Relaxed point defects in GaAlNa2S4 (I-42m)

Each is one defect in a periodic cell, named by the atoms that it adds and removes. Nearby atoms may have rearranged, and its site needn't be the most stable one. Unless it was free, the lattice is the bulk crystal's, which may come from another functional.

Al in place of one S atom (Al7Ga6Na12S23, charge +2, atomic moments summing to 0.4 μB), loosely relaxed in r2SCAN:
48
Lattice="7.2636 -7.2636 0 7.2636 7.2636 0 3.6318 3.6318 9.1183" pbc="T T T"
Al 9.005 -5.517 1.547
S 9.197 -3.104 1.5
S 6.112 -1.155 1.518
S 8.512 1.28 1.546
S 4.153 1.927 1.504
S 12.171 2.496 1.501
S 9.765 4.91 1.497
S 6.245 6.245 1.515
Al 7.311 0.063 3.027
Al 14.623 0.108 3.125
Na 11.027 0.236 3.078
Ga 10.92 3.656 3.06
Na 7.496 3.789 3.068
Na 6.922 -3.347 3.156
Na 3.911 -0.354 3.154
Ga 3.469 3.47 3.191
S 12.046 -2.475 4.414
S 8.479 -1.208 4.498
S 6.036 1.215 4.504
S 13.365 1.289 4.572
S 9.689 2.437 4.553
S 8.541 6.109 4.571
S 12.093 4.83 4.668
S 9.617 -4.901 4.789
Ga 7.232 -0.023 6.024
Na 10.806 -0.027 6.041
Na 7.218 3.559 6.039
Al 10.923 -3.598 6.107
Ga 14.573 0.057 6.085
Al 10.86 3.603 6.13
Na 14.468 3.658 6.114
Na 10.888 7.214 6.112
S 13.231 -1.28 7.394
S 8.461 1.198 7.538
S 9.741 -2.345 7.568
S 12.113 2.42 7.609
S 4.915 2.482 7.566
S 9.67 4.851 7.607
S 13.325 6.061 7.611
S 8.41 8.408 7.838
Na 10.58 0.272 8.977
Na 7.534 3.308 8.984
Al 7.073 7.069 8.989
Ga 11.118 -3.408 9.09
Al 7.283 0.015 9.087
Ga 10.963 3.709 9.113
Na 14.805 3.802 9.071
Na 11.091 7.52 9.07

Al in place of one S atom (Al7Ga6Na12S23, charge -2, atomic moments summing to 0.3 μB), relaxed in r2SCAN:
48
Lattice="7.2636 -7.2636 0 7.2636 7.2636 0 3.6318 3.6318 9.1183" pbc="T T T"
Na 11.247 -0.166 0.037
Na 7.071 3.94 0.038
Al 10.563 -3.92 0.204
Al 8.842 -5.638 1.481
S 6.091 -1.168 1.533
S 8.491 1.275 1.518
S 12.109 2.442 1.486
S 9.703 4.848 1.478
S 9.845 -2.152 1.57
S 5.032 2.552 1.568
S 6.195 6.172 1.587
Ga 10.937 -3.561 3.012
Na 11.16 0.002 3.024
Al 7.32 0.07 3.015
Ga 10.89 3.636 3.02
Na 7.245 3.867 3.022
Al 7.463 7.455 3.036
Na 7.262 -3.464 3.106
Na 3.786 0.026 3.102
S 9.677 -4.829 4.485
S 8.465 -1.181 4.517
S 6.069 1.206 4.523
S 9.676 2.413 4.537
S 13.294 1.217 4.596
S 4.838 4.834 4.634
S 12.085 4.825 4.594
S 8.488 6.03 4.593
Na 10.851 -0.176 6.055
Ga 7.221 -0.04 6.061
Al 3.576 3.575 6.058
Na 7.103 3.581 6.051
Al 10.858 3.597 6.074
Ga 7.213 7.208 6.083
Na 10.666 7.259 6.148
Na 14.53 3.397 6.151
S 9.564 -2.514 7.461
S 4.744 2.289 7.459
S 5.965 5.951 7.465
S 8.437 1.174 7.616
S 12.058 2.398 7.581
S 9.653 4.799 7.575
S 13.29 6.018 7.588
S 15.563 1.048 7.754
Na 10.77 0.126 9.081
Na 7.362 3.507 9.078
Ga 10.941 3.689 9.111
Ga 3.87 3.851 9.096
Al 14.479 7.215 9.101

Al in place of one Na atom (Al7Ga6Na11S24, charge +2), relaxed in r2SCAN:
48
Lattice="7.2636 -7.2636 0 7.2636 7.2636 0 3.6318 3.6318 9.1183" pbc="T T T"
Al 6.18 -4.742 0.007
Na 10.766 -0.174 -0.001
Ga 7.289 -0.051 0.033
Al 10.671 3.575 0.059
S 7.98 -5.671 1.202
S 9.746 -2.37 1.486
S 8.466 1.268 1.533
S 11.815 2.243 1.53
S 4.764 2.373 1.479
S 9.725 4.981 1.497
S 6.104 -1.176 1.637
S 6.129 5.973 1.554
Na 7.46 -3.312 2.927
Ga 10.951 -3.561 3
Al 14.433 0.146 2.978
Na 7.301 3.661 3.005
Na 10.796 -0.018 3.137
Al 7.34 0.075 3.093
Na 3.902 0.158 3.147
Ga 10.841 3.846 3.136
S 8.558 6.278 4.367
S 13.321 1.321 4.521
S 2.506 2.459 4.538
S 4.919 4.905 4.547
S 8.575 -1.198 4.551
S 9.695 2.529 4.584
S 12.137 4.942 4.618
S 6.259 1.309 4.682
Ga 14.604 0.08 6.01
Na 14.493 3.541 5.99
Al 3.798 3.608 5.975
Na 7.372 3.95 5.958
Ga 7.388 -0.088 6.109
Al 10.948 3.682 6.108
Na 10.893 7.332 6.109
Na 11.234 0.187 6.205
S 9.544 -2.698 7.545
S 4.999 2.453 7.53
S 6.104 6.072 7.487
S 12.18 2.495 7.576
S 9.648 4.764 7.604
S 13.243 6.118 7.557
S 8.529 8.452 7.634
S 8.87 0.716 7.956
Ga 10.882 10.605 9.035
Al 14.483 -0.009 9.078
Na 7.439 3.64 9.107
Na 10.666 7.003 9.116

Al in place of one Na atom (Al7Ga6Na11S24, charge +1, atomic moments summing to 0.4 μB), relaxed in r2SCAN:
48
Lattice="7.2636 -7.2636 0 7.2636 7.2636 0 3.6318 3.6318 9.1183" pbc="T T T"
Al 6.496 -4.431 0.003
Ga 7.287 -0.054 -0.001
Na 7.084 3.404 0
Ga 7.28 7.047 0.006
S 8.227 -5.903 1.415
S 11.959 2.325 1.438
S 9.757 -2.362 1.508
S 8.474 1.237 1.52
S 4.784 2.389 1.505
S 9.705 4.903 1.491
S 6.068 -1.184 1.571
S 6.101 5.957 1.576
Na 7.477 -3.366 2.872
Ga 10.95 -3.563 3.035
Al 14.49 0.048 3.031
Al 7.291 0.05 3.049
Na 7.346 3.643 3.016
Na 10.818 -0.012 3.137
Na 3.773 0.124 3.087
Ga 10.902 3.753 3.065
S 8.505 -1.184 4.536
S 13.328 1.255 4.539
S 8.542 6.163 4.477
S 9.722 -4.771 4.575
S 12.155 -2.359 4.596
S 6.155 1.29 4.586
S 9.73 2.476 4.552
S 12.136 4.913 4.568
Na 14.497 3.589 5.971
Al 3.728 3.652 6.043
Na 7.338 3.844 6.007
Ga 7.312 -0.016 6.078
Al 10.945 3.679 6.073
Ga 7.313 7.3 6.057
Na 10.89 7.343 6.094
Na 11.164 0.179 6.247
S 4.923 2.437 7.548
S 13.222 6.092 7.535
S 9.615 -2.565 7.638
S 12.178 2.493 7.55
S 9.661 4.777 7.583
S 6.089 6.051 7.553
S 8.509 8.453 7.647
S 8.641 0.963 7.754
Al 14.486 -0.009 9.111
Na 14.434 3.503 9.106
Na 7.377 3.62 9.097
Al 14.349 7.233 9.093

One Na vacancy (Al16Ga16Na31S64, charge -1), relaxed in r2SCAN:
127
Lattice="0 14.5272 0 -14.5272 0 0 -7.2636 7.2636 12.1577" pbc="T T T"
Na -3.635 -0.001 -0.001
Al -10.888 3.632 0
Al -3.642 3.631 0
Na -10.889 7.268 0.001
Ga -7.263 7.273 -0.001
Al -10.888 10.895 0
Al -3.643 10.896 -0.001
Na 0.001 10.898 0
Na -10.891 14.525 0.003
Ga -7.263 14.52 -0.001
S -13.275 1.136 1.537
S -6.06 1.198 1.537
S -9.671 2.433 1.503
S -2.488 2.383 1.504
S -4.856 4.835 1.503
S -12.039 4.883 1.503
S -8.471 6.067 1.533
S -1.252 6.129 1.534
S -13.321 8.487 1.54
S -6.058 8.475 1.543
S -9.677 9.694 1.505
S -2.43 9.697 1.5
S -12.098 12.098 1.501
S -4.848 12.101 1.504
S -8.469 13.316 1.541
S -1.207 13.308 1.537
Na -14.529 3.632 2.097
Ga -10.878 3.644 3.039
Na -7.265 3.635 3.037
Ga -3.649 3.624 3.039
Al -14.538 7.286 3.039
Na -10.895 7.27 3.037
Al -7.268 7.267 3.043
Na -3.633 7.266 3.04
Na -14.528 10.898 3.038
Ga -10.89 10.897 3.041
Ga -3.637 10.896 3.041
Al -14.518 14.507 3.04
Na -10.889 14.527 3.045
Al -7.261 14.522 3.044
Na -3.632 14.527 3.039
Na -7.258 10.893 3.157
S -13.311 6.089 4.53
S -6.057 6.055 4.536
S -15.742 15.708 4.53
S -8.468 15.74 4.535
S -9.676 4.84 4.589
S -16.987 4.857 4.566
S -15.73 8.494 4.551
S -8.467 8.472 4.551
S -12.103 9.684 4.566
S -4.829 9.688 4.589
S -16.953 12.108 4.568
S -9.698 12.104 4.591
S -13.322 13.301 4.552
S -6.059 13.321 4.553
S -12.068 16.937 4.563
S -4.852 16.955 4.586
Na -14.524 3.643 5.701
Na -7.263 3.634 6.077
Al -3.642 3.643 6.076
Ga -14.516 7.276 6.075
Na -10.896 7.264 6.078
Ga -7.255 7.259 6.08
Na -3.631 7.266 6.079
Al -18.148 10.908 6.082
Na -14.526 10.897 6.077
Al -10.909 10.884 6.082
Ga -14.536 14.521 6.075
Na -10.897 14.527 6.08
Ga -7.272 14.534 6.081
Na -3.632 14.53 6.078
Al -10.888 18.149 6.075
Na -7.264 10.898 6.447
S -12.103 4.834 7.569
S -4.845 4.84 7.587
S -8.472 6.044 7.601
S -15.739 6.069 7.6
S -6.046 8.44 7.628
S -13.316 8.471 7.625
S -16.931 9.694 7.57
S -9.72 9.677 7.591
S -12.122 12.099 7.571
S -4.808 12.117 7.59
S -15.738 13.322 7.621
S -8.484 13.355 7.627
S -13.316 15.725 7.606
S -6.055 15.749 7.604
S -16.95 16.961 7.567
S -9.682 16.953 7.586
Na -14.532 18.163 8.995
Al -7.278 7.243 9.117
Na -18.159 7.262 9.115
Al -14.531 7.26 9.114
Na -10.898 7.262 9.116
Ga -18.14 10.888 9.115
Na -14.528 10.896 9.12
Ga -10.913 10.905 9.118
Na -18.154 14.529 9.116
Al -14.527 14.531 9.115
Na -10.894 14.533 9.114
Al -7.252 14.549 9.117
Ga -18.155 18.157 9.112
Ga -10.899 18.162 9.113
Na -7.265 18.16 9.12
Na -7.264 10.9 10.043
S -8.515 8.406 10.619
S -15.727 8.469 10.622
S -13.327 13.325 10.621
S -20.538 13.39 10.619
S -15.729 15.745 10.616
S -8.464 15.755 10.618
S -12.109 16.955 10.648
S -20.591 20.566 10.617
S -13.325 20.576 10.614
S -19.299 9.646 10.651
S -12.116 9.69 10.653
S -16.94 12.102 10.655
S -9.757 12.147 10.654
S -19.355 16.954 10.654
S -16.95 19.366 10.651
S -9.701 19.365 10.657
Na -14.526 10.898 12.156
Ga -21.788 14.537 12.156
Na -10.901 14.533 12.155
Na -14.526 18.161 12.155
Ga -7.264 21.784 12.156
